Relaxed crystal structures

YInTiO5 (P4/mmm), relaxed in r2SCAN:
{"group": "P4/mmm", "cell": {"a": 5.384, "c": 8.041}, "sites": [["Y", "2e", 0, 0.5, 0.5], ["In", "2g", 0, 0, 0.2349], ["Ti", "2h", 0.5, 0.5, 0.2326], ["O", "1a", 0, 0, 0], ["O", "1c", 0.5, 0.5, 0], ["O", "8r", 0.264, 0.264, 0.3274]]}

YInTiO5 (Pnma), relaxed in r2SCAN:
{"group": "Pnma", "cell": {"a": 10.203, "b": 3.641, "c": 11.062}, "sites": [["In", "4c", 0.1134, 0.25, 0.2277], ["Y", "4c", 0.1377, 0.25, 0.5689], ["Ti", "4c", 0.1685, 0.25, 0.893], ["O", "4c", 0.5018, 0.25, 0.1084], ["O", "4c", 0.2241, 0.25, 0.061], ["O", "4c", 0.264, 0.25, 0.7462], ["O", "4c", 0.5024, 0.25, 0.6581], ["O", "4c", 0.2782, 0.25, 0.402]]}

YInTiO5 (Pnma), relaxed in r2SCAN:
{"group": "Pnma", "cell": {"a": 7.19, "b": 3.594, "c": 15.219}, "sites": [["Y", "4c", 0.0967, 0.25, 0.0898], ["In", "4c", 0.3626, 0.75, 0.2385], ["Ti", "4c", 0.1259, 0.25, 0.4258], ["O", "4c", 0.2967, 0.25, 0.3336], ["O", "4c", 0.3478, 0.25, 0.5049], ["O", "4c", 0.4056, 0.25, 0.1537], ["O", "4c", 0.0983, 0.75, 0.1865], ["O", "4c", 0.0854, 0.75, 0.456]]}

YInTiO5 (Pnma), relaxed in r2SCAN:
{"group": "Pnma", "cell": {"a": 7.41, "b": 3.544, "c": 15.11}, "sites": [["In", "4c", 0.1049, 0.25, 0.0781], ["Y", "4c", 0.3329, 0.75, 0.2369], ["Ti", "4c", 0.1065, 0.25, 0.4224], ["O", "4c", 0.2163, 0.25, 0.3147], ["O", "4c", 0.3448, 0.25, 0.4892], ["O", "4c", 0.3667, 0.25, 0.1424], ["O", "4c", 0.0568, 0.75, 0.1663], ["O", "4c", 0.0728, 0.75, 0.4538]]}

YInTiO5 (Pbam), relaxed in r2SCAN:
{"group": "Pbam", "cell": {"a": 7.392, "b": 8.815, "c": 6.075}, "sites": [["Y", "4g", 0.1336, 0.1699, 0], ["In", "4f", 0, 0.5, 0.2451], ["Ti", "4h", 0.3905, 0.3529, 0.5], ["O", "4e", 0, 0, 0.2888], ["O", "4g", 0.1894, 0.4399, 0], ["O", "4h", 0.1628, 0.4093, 0.5], ["O", "8i", 0.3872, 0.222, 0.2457]]}

YInTiO5 (C2/m), relaxed in r2SCAN:
{"group": "C2/m", "cell": {"a": 15.796, "b": 3.598, "c": 7.153, "beta": 104.77}, "sites": [["Y", "4i", 0.8371, 0.5, 0.1587], ["In", "2a", 0, 0, 0], ["In", "2c", 0, 0, 0.5], ["Ti", "4i", 0.8239, 0.5, 0.6631], ["O", "4i", 0.9134, 0.5, 0.894], ["O", "4i", 0.7458, 0.5, 0.8465], ["O", "4i", 0.9075, 0.5, 0.5036], ["O", "4i", 0.9352, 0, 0.212], ["O", "4i", 0.7896, 0, 0.6118]]}

YInTiO5 (C2/c), relaxed in r2SCAN:
{"group": "C2/c", "cell": {"a": 10.078, "b": 10.107, "c": 15.522, "beta": 90.8}, "sites": [["In", "4e", 0, 0.3613, 0.25], ["In", "4e", 0, 0.874, 0.25], ["In", "8f", 0.2449, 0.1206, 0.2405], ["Y", "8f", 0.9842, 0.1096, 0.087], ["Y", "8f", 0.7638, 0.3849, 0.0783], ["Ti", "8f", 0.248, 0.3706, 0.0744], ["Ti", "8f", 0.0122, 0.6361, 0.0862], ["O", "8f", 0.3369, 0.4568, 0.1639], ["O", "8f", 0.0934, 0.7117, 0.1815], ["O", "8f", 0.1385, 0.2691, 0.151], ["O", "8f", 0.9024, 0.517, 0.1689], ["O", "8f", 0.3621, 0.4742, 0.9999], ["O", "8f", 0.1115, 0.7491, 1.0097], ["O", "8f", 0.8655, 0.2398, 0.1745], ["O", "8f", 0.6197, 0.4892, 0.17], ["O", "8f", 0.1127, 0.4975, 0.0442], ["O", "8f", 0.8527, 0.7158, 0.0494]]}

YInTiO5 (P-4m2), relaxed in r2SCAN:
{"group": "P-4m2", "cell": {"a": 7.163, "c": 15.199}, "sites": [["Ti", "4j", 0.2576, 0, 0.0815], ["Y", "4k", 0.2521, 0.5, 0.0852], ["Ti", "4k", 0.2571, 0.5, 0.7464], ["Y", "4j", 0.2309, 0, 0.7597], ["In", "4j", 0.2611, 0, 0.4095], ["In", "4k", 0.2438, 0.5, 0.4309], ["O", "1b", 0.5, 0.5, 0], ["O", "2g", 0, 0.5, 0.9754], ["O", "4h", 0.2042, 0.2042, 0], ["O", "2g", 0, 0.5, 0.1709], ["O", "2e", 0, 0, 0.137], ["O", "2f", 0.5, 0.5, 0.1965], ["O", "8l", 0.3018, 0.2017, 0.1637], ["O", "2e", 0, 0, 0.3383], ["O", "2g", 0, 0.5, 0.6942], ["O", "8l", 0.2775, 0.3015, 0.3254], ["O", "1c", 0.5, 0.5, 0.5], ["O", "2g", 0, 0.5, 0.5063], ["O", "4i", 0.2216, 0.2216, 0.5]]}

YInTiO5 (Cmc21), relaxed in r2SCAN:
{"group": "Cmc2_1", "cell": {"a": 10.69, "b": 6.293, "c": 11.694}, "sites": [["Y", "8b", 0.1693, 0.0081, 0], ["In", "4a", 0, 0.1679, 0.267], ["In", "4a", 0, 0.4971, 0.0372], ["Ti", "8b", 0.1503, 0.3116, 0.7688], ["O", "4a", 0, 0.1469, 0.0938], ["O", "4a", 0, 0.1541, 0.7951], ["O", "4a", 0, 0.2045, 0.4419], ["O", "4a", 0, 0.4924, 0.2336], ["O", "8b", 0.1509, 0.3521, 0.9405], ["O", "8b", 0.1772, 0.3132, 0.6079], ["O", "8b", 0.2159, 0.0282, 0.7902]]}

Y2TiO5 (Pnma), relaxed in r2SCAN:
{"group": "Pnma", "cell": {"a": 7.452, "b": 3.592, "c": 15.413}, "sites": [["Y", "4c", 0.1339, 0.25, 0.0771], ["Y", "4c", 0.3636, 0.75, 0.2411], ["Ti", "4c", 0.1311, 0.25, 0.4212], ["O", "4c", 0.2637, 0.25, 0.3219], ["O", "4c", 0.3538, 0.25, 0.4898], ["O", "4c", 0.4071, 0.25, 0.1491], ["O", "4c", 0.0991, 0.75, 0.1719], ["O", "4c", 0.1005, 0.75, 0.4594]]}
